Relaxed structures: TiN(001) on KTaO3(110) (cubic perovskite structure)

The metal film is strained to fit the substrate, and the learned potential PET-MAD placed it. DFT then relaxed the substrate's upper half and the film's two nearest planes, with the rest of the film rigid.

The substrate's slab alone (9 K, 27 O and 9 Ta atoms), relaxed in r2SCAN+rVV10:
45
Lattice="-5.6299 0 0 0 -11.9429 0 0 0 27.9957" pbc="T T F"
O -1.664 -9.952 5.5
O -1.664 -5.971 5.5
O -1.664 -1.99 5.5
K -0.127 -7.962 6.348
K -0.127 -3.981 6.348
K -0.127 0 6.348
O -3.111 -7.961 6.815
O -3.111 -3.981 6.815
O -3.111 0 6.815
Ta -2.76 -9.953 6.911
Ta -2.76 -5.972 6.911
Ta -2.76 -1.991 6.911
O -4.484 -9.952 8.116
O -4.484 -5.971 8.116
O -4.484 -1.99 8.116
O -1.571 -9.952 8.311
O -1.571 -5.971 8.311
O -1.571 -1.99 8.311
Ta 0 -9.952 9.638
K -2.815 -7.962 9.638
O 0 -7.962 9.638
Ta 0 -5.971 9.638
K -2.815 -3.981 9.638
O 0 -3.981 9.638
Ta 0 -1.99 9.638
K -2.815 0 9.638
O 0 0 9.638
O -1.574 -9.952 10.961
O -1.574 -5.971 10.961
O -1.574 -1.99 10.961
O -4.489 -9.952 11.164
O -4.489 -5.971 11.164
O -4.489 -1.99 11.164
Ta -2.761 -9.952 12.362
Ta -2.761 -5.971 12.362
Ta -2.761 -1.99 12.362
O -3.111 -7.962 12.457
O -3.111 -3.981 12.457
O -3.111 0 12.457
K -0.128 -7.961 12.93
K -0.128 -3.98 12.93
K -0.128 0 12.93
O -1.669 -9.952 13.775
O -1.669 -5.971 13.775
O -1.669 -1.99 13.775

The strained film alone (32 N and 32 Ti atoms), relaxed in r2SCAN+rVV10:
64
Lattice="-5.6299 0 0 0 -11.9429 0 0 0 27.9957" pbc="T T F"
N -4.859 -9.452 15.863
N -2.044 -9.452 15.863
N -4.859 -6.467 15.863
N -2.044 -6.467 15.863
N -4.859 -3.481 15.863
N -2.044 -3.481 15.863
N -4.859 -0.495 15.863
N -2.044 -0.495 15.863
Ti -3.452 -10.945 16.034
Ti -0.637 -10.945 16.034
Ti -3.452 -7.959 16.034
Ti -0.637 -7.959 16.034
Ti -3.452 -4.974 16.034
Ti -0.637 -4.974 16.034
Ti -3.452 -1.988 16.034
Ti -0.637 -1.988 16.034
N -3.452 -10.945 18.061
N -0.637 -10.945 18.061
Ti -4.859 -9.452 18.052
Ti -2.044 -9.452 18.052
N -3.452 -7.959 18.061
N -0.637 -7.959 18.061
Ti -4.859 -6.466 18.052
Ti -2.044 -6.466 18.052
N -3.452 -4.973 18.061
N -0.637 -4.973 18.061
Ti -4.859 -3.48 18.052
Ti -2.044 -3.48 18.052
N -3.452 -1.988 18.061
N -0.637 -1.988 18.061
Ti -4.859 -0.495 18.052
Ti -2.044 -0.495 18.052
Ti -3.452 -10.945 20.214
Ti -0.637 -10.945 20.214
N -4.86 -9.452 20.214
N -2.045 -9.452 20.214
Ti -3.452 -7.959 20.214
Ti -0.637 -7.959 20.214
N -4.86 -6.467 20.214
N -2.045 -6.467 20.214
Ti -3.452 -4.974 20.214
Ti -0.637 -4.974 20.214
N -4.86 -3.481 20.214
N -2.045 -3.481 20.214
Ti -3.452 -1.988 20.214
Ti -0.637 -1.988 20.214
N -4.86 -0.495 20.214
N -2.045 -0.495 20.214
N -3.452 -10.945 22.327
N -0.637 -10.945 22.327
Ti -4.86 -9.452 22.327
Ti -2.045 -9.452 22.327
N -3.452 -7.959 22.327
N -0.637 -7.959 22.327
Ti -4.86 -6.467 22.327
Ti -2.045 -6.467 22.327
N -3.452 -4.974 22.327
N -0.637 -4.974 22.327
Ti -4.86 -3.481 22.327
Ti -2.045 -3.481 22.327
N -3.452 -1.988 22.327
N -0.637 -1.988 22.327
Ti -4.86 -0.495 22.327
Ti -2.045 -0.495 22.327
